Relaxed crystal structures

Tb2Al3Ge4 (Cmce), relaxed in r2SCAN:
{"group": "Cmce", "cell": {"a": 6.022, "b": 14.683, "c": 7.82}, "sites": [["Tb", "8f", 0, 0.1143, 0.4188], ["Al", "4a", 0, 0, 0], ["Al", "8e", 0.25, 0.2846, 0.25], ["Ge", "8e", 0.25, 0.4551, 0.25], ["Ge", "8f", 0, 0.1865, 0.0546]]}

Sr4Ac (R-3m), relaxed in r2SCAN:
{"group": "R-3m", "cell": {"a": 4.223, "c": 52.945}, "sites": [["Sr", "6c", 0, 0, 0.2006], ["Sr", "6c", 0, 0, 0.398], ["Ac", "3a", 0, 0, 0]]}

Zr2CuSi2 (C2/m), relaxed in r2SCAN:
{"group": "C2/m", "cell": {"a": 9.975, "b": 3.859, "c": 9.588, "beta": 117.69}, "sites": [["Zr", "4i", 0.0051, 0, 0.1756], ["Zr", "4i", 0.1928, 0, 0.6054], ["Cu", "4i", 0.2857, 0, 0.151], ["Si", "4i", 0.3593, 0, 0.9346], ["Si", "4i", 0.4771, 0, 0.6119]]}

Hf3Ga5 (Cmcm), relaxed in r2SCAN:
{"group": "Cmcm", "cell": {"a": 8.734, "b": 7.007, "c": 8.979}, "sites": [["Hf", "4c", 0, 0.1391, 0.25], ["Hf", "8e", 0.2954, 0, 0], ["Ga", "4c", 0, 0.5206, 0.25], ["Ga", "8f", 0, 0.1823, 0.5502], ["Ga", "8g", 0.2092, 0.7904, 0.25]]}

Ca4YSe5 (I4/mmm), relaxed in r2SCAN:
{"group": "I4/mmm", "cell": {"a": 4.153, "c": 29.507}, "sites": [["Ca", "4e", 0, 0, 0.1997], ["Ca", "4e", 0, 0, 0.4005], ["Y", "2a", 0, 0, 0], ["Se", "2b", 0, 0, 0.5], ["Se", "4e", 0, 0, 0.0984], ["Se", "4e", 0, 0, 0.3004]]}

Ca4YSe5 (R-3m), relaxed in r2SCAN:
{"group": "R-3m", "cell": {"a": 4.152, "c": 51.187}, "sites": [["Y", "3a", 0, 0, 0], ["Ca", "6c", 0, 0, 0.2003], ["Ca", "6c", 0, 0, 0.3994], ["Se", "6c", 0, 0, 0.0994], ["Se", "6c", 0, 0, 0.301], ["Se", "3b", 0, 0, 0.5]]}
